Relaxed structures from a DFT study of As on Si's site at the intrinsic stacking fault on (111) in Si (Fd-3m)

They can include metastable forms, forms that only their symmetry keeps from distorting, and reference structures, such as a clean host or a free molecule. Many lattices were held, and may come from another functional. Learned potentials proposed many of the starting structures, and made any amorphous part.

A periodic cell with the fault and a point defect at one site (1 As and 191 Si atoms), relaxed in r2SCAN:
192
Lattice="11.54 -6.6626 0 0 13.3252 0 0 0 25.1684" pbc="T T T"
Si 5.772 -3.332 2.335
Si 9.618 -3.331 2.335
Si 0.001 0 2.335
Si 3.848 -0.001 2.334
Si 7.694 0 2.333
Si 1.924 3.331 2.335
Si 5.77 3.33 2.336
Si 9.617 3.331 2.335
Si 0.001 6.663 2.336
Si 3.848 6.662 2.333
Si 7.694 6.662 2.334
Si 1.925 9.993 2.334
Si 7.695 -4.443 3.121
Si 1.924 -1.111 3.119
Si 5.771 -1.111 3.119
Si 9.617 -1.11 3.119
Si 0.001 2.22 3.12
Si 3.846 2.22 3.121
Si 7.694 2.22 3.119
Si 1.924 5.552 3.119
Si 5.771 5.552 3.119
Si 9.618 5.552 3.12
Si 0.001 8.884 3.121
Si 3.848 8.883 3.118
Si 7.694 -4.442 5.478
Si 1.926 -1.112 5.476
Si 5.771 -1.11 5.474
Si 9.617 -1.111 5.474
Si 0.001 2.222 5.476
Si 3.849 2.221 5.478
Si 7.694 2.22 5.474
Si 1.924 5.552 5.474
Si 5.77 5.552 5.474
Si 9.617 5.551 5.477
Si 0.001 8.882 5.478
Si 3.848 8.882 5.474
Si 9.62 -5.554 6.259
Si 3.85 -2.223 6.257
Si 7.693 -2.221 6.258
Si 1.922 1.108 6.259
Si 5.772 1.11 6.259
Si 9.617 1.109 6.259
Si 0.001 4.443 6.257
Si 3.848 4.442 6.259
Si 7.692 4.44 6.257
Si 1.925 7.772 6.258
Si 5.77 7.773 6.258
Si 0.001 11.107 6.259
Si 9.601 -5.543 8.618
Si 3.85 -2.223 8.609
Si 7.69 -2.218 8.612
Si 1.941 1.12 8.617
Si 5.775 1.113 8.612
Si 9.616 1.105 8.612
Si 0.001 4.445 8.61
Si 3.851 4.445 8.612
Si 7.691 4.44 8.609
Si 1.924 7.767 8.612
Si 5.766 7.775 8.612
Si 0.001 11.084 8.618
Si 0.001 0 9.334
Si 5.771 -3.332 9.401
Si 9.616 -3.323 9.397
Si 3.856 -0.004 9.397
Si 7.693 0 9.404
Si 1.925 3.34 9.398
Si 5.77 3.332 9.401
Si 9.609 3.325 9.397
Si 0 6.662 9.401
Si 3.847 6.663 9.404
Si 7.685 6.659 9.397
Si 1.932 9.987 9.397
Si 5.775 -3.334 11.771
Si 9.622 -3.313 11.764
As -0.001 0 11.774
Si 3.861 -0.014 11.764
Si 7.694 0 11.773
Si 1.918 3.349 11.765
Si 5.766 3.329 11.772
Si 9.599 3.327 11.764
Si 7.68 6.648 11.764
Si 0 6.667 11.771
Si 3.847 6.662 11.773
Si 1.942 9.989 11.765
Si 9.557 -5.518 12.582
Si 3.854 -2.226 12.572
Si 7.692 -2.221 12.569
Si 1.982 1.144 12.581
Si 5.771 1.111 12.569
Si 9.617 1.109 12.57
Si 3.848 4.442 12.569
Si 7.686 4.437 12.572
Si 0 4.45 12.572
Si 1.923 7.771 12.569
Si 5.77 7.774 12.569
Si 0.001 11.035 12.581
Si 3.85 -2.223 14.941
Si 7.693 -2.22 14.939
Si 1.926 1.111 14.948
Si 5.771 1.111 14.939
Si 9.616 1.109 14.939
Si 0 4.444 14.941
Si 3.847 4.442 14.939
Si 7.691 4.44 14.941
Si 1.923 7.772 14.939
Si 5.769 7.773 14.939
Si 0 11.101 14.95
Si 9.615 -5.552 14.95
Si 5.773 -3.333 15.727
Si 9.617 -3.327 15.726
Si 0.001 -0.001 15.725
Si 3.851 -0.003 15.725
Si 7.693 0 15.726
Si 1.923 3.336 15.726
Si 5.768 3.33 15.728
Si 9.612 3.329 15.726
Si 0 6.665 15.728
Si 3.847 6.662 15.725
Si 7.689 6.659 15.726
Si 1.929 9.991 15.726
Si 5.77 -3.331 18.082
Si 9.617 -3.332 18.08
Si 0 0 18.083
Si 3.847 0 18.08
Si 7.694 0 18.079
Si 1.924 3.331 18.081
Si 5.77 3.331 18.082
Si 9.617 3.331 18.081
Si 0.001 6.663 18.082
Si 3.847 6.663 18.079
Si 7.693 6.663 18.08
Si 1.923 9.994 18.08
Si 7.693 -4.442 18.864
Si 1.924 -1.111 18.864
Si 5.771 -1.11 18.863
Si 9.617 -1.111 18.864
Si 0 2.221 18.864
Si 3.847 2.221 18.865
Si 7.694 2.22 18.864
Si 1.924 5.552 18.864
Si 5.769 5.552 18.864
Si 9.616 5.552 18.863
Si 0 8.883 18.865
Si 3.847 8.883 18.863
Si 7.694 -4.442 21.22
Si 1.923 -1.11 21.22
Si 5.77 -1.111 21.219
Si 9.617 -1.11 21.22
Si 0 2.22 21.22
Si 3.847 2.22 21.221
Si 7.694 2.22 21.22
Si 1.924 5.552 21.22
Si 5.77 5.552 21.22
Si 9.617 5.552 21.22
Si 0 8.883 21.22
Si 3.847 8.883 21.219
Si 9.617 -5.553 22.005
Si 3.848 -2.221 22.005
Si 7.694 -2.221 22.005
Si 1.923 1.11 22.005
Si 5.77 1.11 22.005
Si 9.618 1.11 22.005
Si 0 4.442 22.006
Si 3.847 4.441 22.005
Si 7.693 4.441 22.005
Si 1.924 7.773 22.005
Si 5.77 7.773 22.005
Si 0 11.105 22.005
Si 9.617 -5.552 24.361
Si 3.848 -2.222 24.361
Si 7.694 -2.221 24.361
Si 1.924 1.11 24.362
Si 5.77 1.11 24.361
Si 9.617 1.11 24.361
Si 0 4.442 24.362
Si 3.847 4.441 24.361
Si 7.693 4.441 24.362
Si 1.924 7.773 24.361
Si 5.771 7.773 24.361
Si 0.001 11.104 24.361
Si 5.771 -3.332 25.147
Si 9.617 -3.332 25.147
Si 0 0 25.147
Si 3.847 -0.001 25.147
Si 7.694 0 25.146
Si 1.923 3.331 25.147
Si 5.77 3.33 25.147
Si 9.617 3.331 25.147
Si 0.001 6.663 25.148
Si 3.847 6.662 25.146
Si 7.694 6.662 25.147
Si 1.924 9.994 25.147

A periodic cell with the fault and a point defect at one site (1 As and 191 Si atoms), relaxed in r2SCAN:
192
Lattice="11.54 -6.6626 0 0 13.3252 0 0 0 25.1684" pbc="T T T"
Si 5.771 -3.332 2.336
Si 9.617 -3.33 2.334
Si 0 0 2.334
Si 3.848 -0.001 2.334
Si 7.694 0 2.334
Si 1.924 3.332 2.334
Si 5.769 3.33 2.336
Si 9.616 3.33 2.334
Si 0 6.664 2.336
Si 3.847 6.662 2.334
Si 7.692 6.662 2.334
Si 1.925 9.993 2.334
Si 7.696 -4.443 3.121
Si 1.924 -1.111 3.115
Si 5.771 -1.111 3.119
Si 9.617 -1.109 3.119
Si 0 2.221 3.115
Si 3.844 2.219 3.121
Si 7.693 2.22 3.119
Si 1.924 5.553 3.119
Si 5.769 5.552 3.119
Si 9.617 5.552 3.116
Si 0 8.886 3.121
Si 3.848 8.882 3.119
Si 7.69 -4.44 5.479
Si 1.93 -1.114 5.472
Si 5.773 -1.111 5.474
Si 9.616 -1.109 5.474
Si 0 2.228 5.472
Si 3.851 2.223 5.479
Si 7.692 2.219 5.474
Si 9.61 5.548 5.472
Si 1.925 5.554 5.474
Si 5.768 5.552 5.474
Si 0 8.879 5.479
Si 3.848 8.881 5.474
Si 9.622 -5.555 6.244
Si 1.919 1.107 6.244
Si 0 11.11 6.244
Si 3.852 -2.224 6.257
Si 7.695 -2.22 6.26
Si 5.77 1.108 6.26
Si 9.615 1.111 6.26
Si 0 4.448 6.257
Si 3.845 4.442 6.26
Si 7.688 4.438 6.257
Si 1.925 7.774 6.26
Si 5.77 7.771 6.26
Si 9.558 -5.519 8.597
Si 3.855 -2.226 8.608
Si 7.692 -2.221 8.612
Si 1.983 1.144 8.597
Si 5.771 1.112 8.612
Si 9.618 1.108 8.612
Si 3.849 4.442 8.612
Si 7.686 4.437 8.608
Si 0 4.45 8.608
Si 1.922 7.771 8.612
Si 5.769 7.775 8.612
Si 0 11.036 8.597
Si 5.774 -3.334 9.405
Si 9.623 -3.312 9.413
As 0.001 0 9.4
Si 3.861 -0.015 9.413
Si 7.694 0 9.406
Si 5.767 3.329 9.405
Si 9.598 3.327 9.412
Si 1.918 3.35 9.412
Si 7.68 6.648 9.413
Si 0 6.667 9.405
Si 3.847 6.663 9.406
Si 1.943 9.989 9.413
Si 5.772 -3.332 11.775
Si 9.617 -3.321 11.78
Si 0.001 0 11.836
Si 3.856 -0.005 11.78
Si 7.694 0 11.775
Si 1.924 3.341 11.779
Si 5.769 3.33 11.775
Si 9.609 3.326 11.779
Si 0 6.664 11.775
Si 3.847 6.662 11.775
Si 7.685 6.658 11.779
Si 1.932 9.989 11.78
Si 9.6 -5.542 12.56
Si 3.851 -2.223 12.57
Si 7.69 -2.218 12.567
Si 1.941 1.12 12.559
Si 5.775 1.112 12.567
Si 9.616 1.106 12.567
Si 0.001 4.446 12.569
Si 3.851 4.445 12.567
Si 7.69 4.439 12.569
Si 1.925 7.768 12.567
Si 5.766 7.774 12.567
Si 0 11.085 12.56
Si 9.618 -5.553 14.937
Si 3.849 -2.222 14.94
Si 7.693 -2.22 14.939
Si 1.923 1.11 14.937
Si 5.772 1.11 14.939
Si 9.617 1.109 14.938
Si 0 4.443 14.94
Si 3.848 4.443 14.939
Si 7.692 4.441 14.94
Si 1.924 7.772 14.939
Si 5.769 7.773 14.939
Si 0 11.106 14.937
Si 5.772 -3.332 15.727
Si 9.617 -3.33 15.723
Si 0 0 15.723
Si 3.848 0 15.723
Si 7.694 0 15.726
Si 1.924 3.332 15.723
Si 5.769 3.33 15.727
Si 9.616 3.331 15.723
Si 0.001 6.664 15.727
Si 3.847 6.662 15.726
Si 7.693 6.662 15.723
Si 1.924 9.993 15.723
Si 5.77 -3.331 18.081
Si 9.617 -3.333 18.079
Si 0 0 18.08
Si 3.847 0.001 18.079
Si 7.694 0 18.08
Si 1.924 3.33 18.078
Si 5.771 3.331 18.081
Si 9.618 3.331 18.078
Si 0 6.663 18.081
Si 3.847 6.663 18.08
Si 7.694 6.663 18.079
Si 1.922 9.994 18.079
Si 7.694 -4.442 18.864
Si 1.924 -1.111 18.863
Si 5.77 -1.11 18.863
Si 9.617 -1.111 18.863
Si 0.001 2.221 18.863
Si 3.847 2.221 18.864
Si 7.694 2.221 18.863
Si 1.924 5.552 18.863
Si 5.771 5.553 18.863
Si 9.617 5.552 18.863
Si 0 8.883 18.864
Si 3.846 8.884 18.863
Si 7.694 -4.442 21.22
Si 1.924 -1.111 21.219
Si 5.77 -1.11 21.22
Si 9.617 -1.111 21.22
Si 0 2.221 21.219
Si 3.847 2.221 21.22
Si 7.694 2.221 21.22
Si 1.924 5.551 21.219
Si 5.771 5.552 21.22
Si 9.617 5.552 21.22
Si 0 8.883 21.22
Si 3.846 8.884 21.22
Si 9.617 -5.552 22.005
Si 3.847 -2.221 22.006
Si 7.693 -2.221 22.005
Si 1.924 1.11 22.005
Si 5.771 1.111 22.005
Si 9.617 1.11 22.005
Si 0 4.442 22.005
Si 3.847 4.442 22.005
Si 7.694 4.442 22.006
Si 1.923 7.773 22.005
Si 5.77 7.773 22.005
Si 0 11.104 22.005
Si 9.617 -5.552 24.361
Si 3.847 -2.221 24.362
Si 7.693 -2.221 24.361
Si 1.924 1.11 24.361
Si 5.77 1.111 24.361
Si 9.617 1.11 24.361
Si 0 4.442 24.362
Si 3.847 4.442 24.361
Si 7.693 4.441 24.363
Si 1.923 7.773 24.361
Si 5.77 7.773 24.361
Si 0 11.104 24.361
Si 5.771 -3.332 25.148
Si 9.617 -3.331 25.146
Si 0 0 25.146
Si 3.847 0 25.146
Si 7.694 0 25.146
Si 1.924 3.331 25.146
Si 5.769 3.331 25.148
Si 9.617 3.331 25.146
Si 0 6.663 25.148
Si 3.847 6.662 25.146
Si 7.694 6.663 25.146
Si 1.924 9.994 25.146

A periodic cell with the fault and a point defect at one site (1 As and 191 Si atoms), relaxed in r2SCAN:
192
Lattice="11.54 -6.6626 0 0 13.3252 0 0 0 25.1684" pbc="T T T"
Si 5.771 -3.332 2.334
Si 9.616 -3.33 2.337
Si -0.001 0 2.334
Si 3.848 -0.001 2.334
Si 7.694 0 2.334
Si 1.924 3.333 2.334
Si 5.771 3.332 2.337
Si 9.616 3.331 2.334
Si 0 6.664 2.334
Si 3.847 6.663 2.334
Si 7.693 6.662 2.334
Si 1.924 9.993 2.337
Si 7.693 -4.442 3.119
Si 1.923 -1.107 3.118
Si 5.772 -1.111 3.117
Si 9.617 -1.109 3.119
Si 0.004 2.219 3.118
Si 3.844 2.219 3.117
Si 7.694 2.221 3.119
Si 1.923 5.554 3.117
Si 5.77 5.553 3.119
Si 9.616 5.552 3.117
Si 0 8.883 3.119
Si 3.848 8.883 3.119
Si 7.689 -4.44 5.474
Si 11.525 -4.432 5.477
Si 5.774 -1.112 5.471
Si 9.613 -1.107 5.474
Si 3.864 2.231 5.476
Si 7.697 2.223 5.474
Si 1.923 5.556 5.471
Si 5.773 5.555 5.474
Si 9.614 5.55 5.472
Si -0.001 8.879 5.474
Si 3.848 8.879 5.474
Si 1.924 12.196 5.477
Si 1.924 1.111 6.192
Si 3.854 -2.225 6.255
Si 7.695 -2.222 6.259
Si 5.777 1.106 6.255
Si 9.617 1.111 6.262
Si 7.693 4.441 6.259
Si 11.534 4.438 6.254
Si 0 4.45 6.255
Si 3.847 4.45 6.255
Si 1.923 7.774 6.259
Si 5.77 7.773 6.262
Si 9.61 7.769 6.254
Si 9.604 -5.539 8.605
Si 7.689 -2.218 8.612
Si 11.522 -2.217 8.605
As 1.922 1.111 8.616
Si 5.783 1.124 8.605
Si 9.617 1.111 8.615
Si 3.864 4.447 8.605
Si 7.698 4.444 8.612
Si 1.924 7.768 8.612
Si 5.77 7.773 8.615
Si 0.005 11.087 8.605
Si 3.842 11.087 8.605
Si 5.771 -3.331 9.407
Si 9.61 -3.327 9.407
Si 3.905 -0.034 9.421
Si 7.694 -0.001 9.407
Si 5.777 3.335 9.407
Si 9.616 3.332 9.407
Si 1.923 3.4 9.422
Si 11.48 6.628 9.422
Si 0.001 6.663 9.407
Si 3.846 6.664 9.407
Si 7.694 6.661 9.408
Si 1.923 9.986 9.407
Si 5.771 -3.332 11.776
Si 9.615 -3.33 11.776
Si -0.001 0 11.788
Si 3.848 -0.001 11.787
Si 7.695 0 11.776
Si 1.923 3.333 11.788
Si 5.772 3.333 11.776
Si 9.616 3.331 11.777
Si -0.001 6.664 11.776
Si 3.847 6.664 11.776
Si 7.692 6.662 11.777
Si 1.923 9.992 11.776
Si 9.612 -5.549 12.565
Si 7.692 -2.22 12.567
Si 11.535 -2.218 12.565
Si 1.924 1.111 12.566
Si 5.775 1.114 12.565
Si 9.616 1.111 12.566
Si 3.852 4.444 12.565
Si 7.694 4.442 12.567
Si 1.923 7.772 12.566
Si 5.77 7.773 12.566
Si 0.001 11.099 12.565
Si 3.846 11.099 12.565
Si 9.617 -5.552 14.938
Si 3.847 -2.221 14.938
Si 7.694 -2.221 14.939
Si 1.924 1.111 14.941
Si 5.771 1.111 14.938
Si 9.617 1.111 14.937
Si 0 4.442 14.938
Si 3.847 4.442 14.938
Si 7.693 4.442 14.939
Si 1.923 7.774 14.939
Si 5.77 7.773 14.937
Si 0 11.104 14.938
Si 5.771 -3.332 15.726
Si 9.617 -3.331 15.725
Si 0 0 15.725
Si 3.848 0 15.725
Si 7.694 0 15.725
Si 1.923 3.333 15.725
Si 5.77 3.331 15.725
Si 9.617 3.331 15.725
Si 0 6.664 15.725
Si 3.847 6.663 15.725
Si 7.693 6.663 15.725
Si 1.924 9.995 15.725
Si 5.77 -3.331 18.08
Si 9.616 -3.331 18.079
Si 0 0 18.08
Si 3.847 0 18.08
Si 7.693 0 18.08
Si 1.924 3.331 18.08
Si 5.771 3.332 18.08
Si 9.617 3.331 18.08
Si 0.001 6.662 18.08
Si 3.847 6.662 18.08
Si 7.694 6.663 18.08
Si 1.924 9.993 18.079
Si 7.693 -4.441 18.864
Si 1.924 -1.11 18.863
Si 5.771 -1.11 18.865
Si 9.617 -1.11 18.864
Si 0 2.221 18.863
Si 3.847 2.221 18.863
Si 7.694 2.221 18.864
Si 1.924 5.553 18.864
Si 5.771 5.552 18.864
Si 9.617 5.552 18.864
Si 0.001 8.883 18.864
Si 3.847 8.883 18.864
Si 7.693 -4.441 21.22
Si 1.924 -1.111 21.219
Si 5.77 -1.11 21.221
Si 9.617 -1.11 21.22
Si 0 2.221 21.219
Si 3.847 2.221 21.22
Si 7.694 2.221 21.22
Si 1.924 5.553 21.221
Si 5.77 5.552 21.22
Si 9.617 5.552 21.22
Si 0.001 8.883 21.22
Si 3.847 8.884 21.22
Si 9.617 -5.552 22.005
Si 3.847 -2.221 22.006
Si 7.694 -2.221 22.006
Si 1.923 1.11 22.003
Si 5.77 1.111 22.006
Si 9.617 1.111 22.005
Si 0 4.442 22.005
Si 3.847 4.442 22.006
Si 7.693 4.442 22.006
Si 1.924 7.774 22.006
Si 5.77 7.773 22.005
Si 0 11.104 22.006
Si 9.617 -5.552 24.361
Si 3.847 -2.221 24.362
Si 7.694 -2.221 24.363
Si 1.923 1.11 24.36
Si 5.77 1.11 24.362
Si 9.617 1.111 24.361
Si 0 4.442 24.361
Si 3.847 4.442 24.362
Si 7.693 4.442 24.363
Si 1.924 7.774 24.363
Si 5.77 7.773 24.361
Si 0 11.104 24.362
Si 5.771 -3.331 25.147
Si 9.618 -3.332 25.149
Si 0 0 25.146
Si 3.846 0 25.146
Si 7.694 0 25.147
Si 1.923 3.331 25.146
Si 5.77 3.331 25.149
Si 9.617 3.331 25.147
Si 0 6.663 25.146
Si 3.847 6.663 25.147
Si 7.693 6.663 25.147
Si 1.924 9.995 25.149

A periodic cell with the fault and a point defect at one site (1 As and 191 Si atoms), relaxed in r2SCAN:
192
Lattice="11.54 -6.6626 0 0 13.3252 0 0 0 25.1684" pbc="T T T"
Si 5.772 -3.332 2.333
Si 9.613 -3.329 2.338
Si 3.853 -0.003 2.33
Si 7.696 0 2.333
Si 1.924 3.339 2.33
Si 5.774 3.334 2.338
Si 9.615 3.33 2.333
Si 0 6.665 2.333
Si 3.847 6.665 2.333
Si 7.691 6.662 2.333
Si 11.534 6.66 2.33
Si 1.924 9.99 2.338
Si 1.923 -1.104 3.104
Si 5.775 -1.113 3.118
Si 9.619 -1.109 3.119
Si 0.005 2.218 3.104
Si 3.842 2.218 3.104
Si 7.694 2.219 3.119
Si 11.539 2.222 3.119
Si 1.923 5.558 3.118
Si 5.769 5.554 3.119
Si 9.612 5.55 3.118
Si 3.848 8.885 3.119
Si 7.693 8.882 3.119
Si 7.692 -4.439 5.473
Si 11.481 -4.408 5.456
Si 5.777 -1.114 5.472
Si 9.615 -1.11 5.473
Si 7.694 2.223 5.473
Si 3.906 2.255 5.456
Si 9.61 5.549 5.471
Si 1.923 5.56 5.472
Si 5.772 5.553 5.473
Si 0.001 8.882 5.472
Si 3.845 8.882 5.473
Si 1.924 12.147 5.456
Si 3.865 -2.225 6.27
Si 7.697 -2.223 6.263
As 1.924 1.111 6.258
Si 5.783 1.097 6.27
Si 9.617 1.111 6.262
Si 7.69 4.44 6.262
Si 11.522 4.438 6.27
Si 0.005 4.46 6.27
Si 3.842 4.46 6.27
Si 1.923 7.778 6.262
Si 5.77 7.774 6.262
Si 9.604 7.76 6.27
Si 9.609 -5.548 8.62
Si 7.692 -2.22 8.615
Si 11.533 -2.216 8.62
Si 5.778 1.115 8.62
Si 9.617 1.111 8.615
Si 3.854 4.447 8.62
Si 7.695 4.443 8.615
Si 1.923 7.772 8.615
Si 5.77 7.773 8.615
Si 0 11.096 8.62
Si 3.847 11.096 8.62
Si 1.924 1.111 8.68
Si 5.774 -3.334 9.405
Si 9.613 -3.329 9.406
Si 3.864 -0.009 9.4
Si 7.698 -0.001 9.405
Si 5.774 3.334 9.406
Si 9.614 3.329 9.404
Si 1.923 3.351 9.4
Si -0.001 6.668 9.404
Si 3.848 6.667 9.405
Si 7.689 6.662 9.404
Si 11.523 6.653 9.4
Si 1.924 9.99 9.406
Si 5.771 -3.332 11.775
Si 9.616 -3.33 11.776
Si 0.001 0.001 11.776
Si 3.846 0.001 11.776
Si 7.695 0 11.775
Si 1.923 3.331 11.776
Si 5.771 3.332 11.776
Si 9.616 3.331 11.775
Si 0 6.664 11.775
Si 3.847 6.664 11.775
Si 7.692 6.663 11.775
Si 1.924 9.994 11.776
Si 9.615 -5.551 12.563
Si 3.847 -2.222 12.563
Si 7.693 -2.22 12.566
Si 1.923 1.111 12.564
Si 5.771 1.111 12.563
Si 9.617 1.111 12.566
Si -0.001 4.443 12.563
Si 3.848 4.443 12.563
Si 7.694 4.442 12.566
Si 1.923 7.773 12.566
Si 5.77 7.773 12.566
Si 0 11.104 12.563
Si 9.617 -5.552 14.936
Si 3.847 -2.22 14.936
Si 7.694 -2.221 14.938
Si 1.923 1.111 14.937
Si 5.77 1.111 14.936
Si 9.617 1.111 14.937
Si 0 4.442 14.936
Si 3.847 4.442 14.936
Si 7.693 4.442 14.938
Si 1.923 7.774 14.938
Si 5.77 7.773 14.937
Si 0 11.105 14.936
Si 5.77 -3.331 15.725
Si 9.617 -3.331 15.724
Si 0 0 15.724
Si 3.847 0 15.724
Si 7.693 0 15.724
Si 1.923 3.332 15.724
Si 5.77 3.331 15.724
Si 9.617 3.332 15.724
Si 0 6.663 15.725
Si 3.847 6.663 15.724
Si 7.694 6.663 15.724
Si 1.923 9.995 15.724
Si 5.77 -3.331 18.08
Si 9.617 -3.331 18.079
Si 0 0 18.08
Si 3.847 0 18.079
Si 7.693 0 18.079
Si 1.924 3.332 18.079
Si 5.77 3.332 18.079
Si 9.617 3.332 18.079
Si 0 6.663 18.08
Si 3.847 6.663 18.079
Si 7.694 6.663 18.079
Si 1.923 9.994 18.079
Si 7.693 -4.441 18.863
Si 1.924 -1.11 18.863
Si 5.77 -1.11 18.864
Si 9.617 -1.11 18.863
Si 0 2.221 18.863
Si 3.847 2.221 18.864
Si 7.694 2.221 18.863
Si 1.924 5.553 18.864
Si 5.77 5.552 18.863
Si 9.617 5.552 18.864
Si 0 8.884 18.863
Si 3.846 8.884 18.863
Si 7.694 -4.441 21.219
Si 1.923 -1.11 21.22
Si 5.771 -1.11 21.221
Si 9.617 -1.11 21.219
Si 0 2.221 21.22
Si 3.847 2.221 21.22
Si 7.693 2.221 21.22
Si 1.924 5.553 21.221
Si 5.77 5.553 21.219
Si 9.616 5.552 21.221
Si 0 8.884 21.219
Si 3.847 8.884 21.22
Si 9.617 -5.552 22.005
Si 3.847 -2.221 22.005
Si 7.694 -2.221 22.006
Si 1.923 1.111 22.004
Si 5.77 1.111 22.005
Si 9.617 1.111 22.005
Si 0 4.442 22.005
Si 3.847 4.442 22.005
Si 7.693 4.442 22.006
Si 1.923 7.774 22.006
Si 5.77 7.773 22.005
Si 0 11.105 22.005
Si 9.615 -5.552 24.361
Si 3.848 -2.221 24.361
Si 7.694 -2.221 24.363
Si 1.923 1.111 24.361
Si 5.771 1.111 24.361
Si 9.617 1.111 24.361
Si 0 4.444 24.361
Si 3.847 4.443 24.361
Si 7.693 4.442 24.363
Si 1.923 7.775 24.363
Si 5.77 7.773 24.361
Si -0.001 11.104 24.361
Si 5.771 -3.332 25.146
Si 9.619 -3.332 25.148
Si 0 0 25.142
Si 3.847 0 25.142
Si 7.695 0 25.146
Si 1.923 3.332 25.142
Si 5.768 3.331 25.148
Si 9.616 3.331 25.146
Si 0 6.664 25.146
Si 3.847 6.664 25.146
Si 7.692 6.662 25.146
Si 1.924 9.997 25.148

A periodic cell with the fault and a point defect at one site (1 As and 191 Si atoms), relaxed in r2SCAN:
192
Lattice="11.54 -6.6626 0 0 13.3252 0 0 0 25.1684" pbc="T T T"
Si 5.766 -3.328 2.332
Si 9.599 -3.326 2.324
As 0 0.001 2.338
Si 3.859 0.014 2.324
Si 7.693 0.001 2.332
Si 1.941 3.337 2.324
Si 5.774 3.335 2.332
Si 9.622 3.315 2.324
Si 0 6.659 2.332
Si 3.847 6.664 2.332
Si 7.681 6.676 2.324
Si 1.918 9.978 2.324
Si 7.687 -4.437 3.123
Si 1.983 -1.144 3.141
Si 5.771 -1.111 3.122
Si 9.618 -1.108 3.123
Si 3.853 2.226 3.123
Si 7.692 2.222 3.122
Si 0 2.291 3.141
Si 9.557 5.519 3.141
Si 1.922 5.555 3.123
Si 5.769 5.551 3.123
Si 0 8.877 3.123
Si 3.848 8.885 3.122
Si 7.689 -4.438 5.477
Si 1.919 -1.107 5.492
Si 5.77 -1.107 5.476
Si 9.615 -1.111 5.476
Si 0 2.216 5.493
Si 3.851 2.225 5.477
Si 7.695 2.221 5.476
Si 1.925 5.552 5.476
Si 5.77 5.555 5.476
Si 9.621 5.556 5.493
Si 0 8.879 5.477
Si 3.845 8.884 5.476
Si 9.611 -5.548 6.264
Si 3.851 -2.222 6.257
Si 7.691 -2.219 6.261
Si 1.929 1.115 6.264
Si 5.772 1.112 6.261
Si 9.616 1.109 6.261
Si 0 4.447 6.257
Si 3.848 4.444 6.261
Si 7.689 4.44 6.257
Si 1.924 7.772 6.261
Si 5.768 7.775 6.261
Si 0 11.098 6.264
Si 9.616 -5.551 8.619
Si 3.845 -2.219 8.614
Si 7.692 -2.22 8.615
Si 1.924 1.112 8.618
Si 5.771 1.112 8.615
Si 9.617 1.11 8.615
Si 0 4.44 8.614
Si 3.848 4.443 8.615
Si 7.695 4.444 8.614
Si 1.923 7.773 8.615
Si 5.769 7.775 8.615
Si 0 11.105 8.618
Si 5.769 -3.33 9.4
Si 9.616 -3.329 9.403
Si 0 0.001 9.402
Si 3.848 0.001 9.403
Si 7.693 0.001 9.402
Si 1.924 3.333 9.403
Si 5.771 3.333 9.4
Si 9.616 3.331 9.403
Si 0 6.662 9.4
Si 3.847 6.664 9.402
Si 7.692 6.664 9.403
Si 1.924 9.993 9.403
Si 5.769 -3.33 11.773
Si 9.617 -3.33 11.775
Si 0 0.001 11.774
Si 3.847 0.001 11.775
Si 7.693 0.001 11.774
Si 1.923 3.333 11.775
Si 5.771 3.333 11.773
Si 9.617 3.332 11.775
Si 0 6.662 11.773
Si 3.847 6.664 11.774
Si 7.693 6.663 11.775
Si 1.924 9.995 11.775
Si 9.617 -5.551 12.565
Si 3.846 -2.22 12.566
Si 7.693 -2.22 12.564
Si 1.923 1.112 12.565
Si 5.77 1.112 12.564
Si 9.617 1.111 12.564
Si 0 4.442 12.566
Si 3.847 4.443 12.564
Si 7.694 4.443 12.566
Si 1.923 7.774 12.565
Si 5.77 7.774 12.564
Si 0 11.105 12.565
Si 9.617 -5.551 14.937
Si 3.847 -2.22 14.939
Si 7.693 -2.22 14.937
Si 1.923 1.112 14.937
Si 5.77 1.112 14.937
Si 9.617 1.112 14.937
Si 0 4.443 14.939
Si 3.847 4.443 14.937
Si 7.693 4.443 14.939
Si 1.923 7.774 14.937
Si 5.77 7.774 14.937
Si 0 11.106 14.937
Si 5.771 -3.331 15.726
Si 9.616 -3.33 15.725
Si 0 0.001 15.726
Si 3.847 0.001 15.725
Si 7.693 0.001 15.725
Si 1.924 3.332 15.725
Si 5.769 3.332 15.726
Si 9.617 3.332 15.725
Si 0 6.664 15.726
Si 3.847 6.664 15.725
Si 7.693 6.664 15.725
Si 1.923 9.995 15.725
Si 5.771 -3.331 18.082
Si 9.617 -3.33 18.08
Si 0 0.001 18.081
Si 3.847 0.001 18.08
Si 7.693 0.001 18.079
Si 1.923 3.333 18.08
Si 5.769 3.332 18.082
Si 9.616 3.332 18.08
Si 0 6.665 18.082
Si 3.847 6.664 18.079
Si 7.693 6.664 18.08
Si 1.923 9.995 18.08
Si 7.694 -4.441 18.865
Si 1.923 -1.109 18.864
Si 5.77 -1.109 18.863
Si 9.616 -1.109 18.864
Si 0 2.222 18.864
Si 3.845 2.221 18.866
Si 7.693 2.222 18.863
Si 1.923 5.553 18.863
Si 5.77 5.553 18.863
Si 9.617 5.553 18.864
Si 0 8.886 18.866
Si 3.847 8.884 18.863
Si 7.692 -4.44 21.222
Si 1.925 -1.11 21.22
Si 5.77 -1.11 21.219
Si 9.616 -1.109 21.219
Si 0 2.224 21.22
Si 3.848 2.223 21.222
Si 7.693 2.222 21.219
Si 1.923 5.554 21.219
Si 5.769 5.553 21.219
Si 9.615 5.552 21.22
Si 0 8.883 21.222
Si 3.847 8.884 21.219
Si 9.62 -5.553 22.003
Si 3.849 -2.221 22.003
Si 7.693 -2.219 22.004
Si 1.92 1.11 22.003
Si 5.771 1.111 22.004
Si 9.616 1.111 22.004
Si 0 4.445 22.003
Si 3.847 4.444 22.004
Si 7.691 4.442 22.003
Si 1.924 7.774 22.004
Si 5.769 7.774 22.004
Si 0 11.109 22.003
Si 9.6 -5.542 24.362
Si 3.85 -2.222 24.358
Si 7.69 -2.217 24.359
Si 1.94 1.121 24.362
Si 5.774 1.113 24.359
Si 9.616 1.107 24.359
Si 0 4.447 24.358
Si 3.85 4.446 24.359
Si 7.69 4.441 24.358
Si 1.924 7.77 24.359
Si 5.766 7.776 24.359
Si 0 11.087 24.362
Si 5.772 -3.331 25.145
Si 9.616 -3.322 25.141
Si 0 0.001 25.08
Si 3.854 -0.002 25.141
Si 7.693 0.001 25.146
Si 1.924 3.341 25.141
Si 5.768 3.331 25.145
Si 9.61 3.328 25.141
Si 0 6.666 25.146
Si 3.847 6.664 25.146
Si 7.686 6.661 25.141
Si 1.93 9.99 25.141
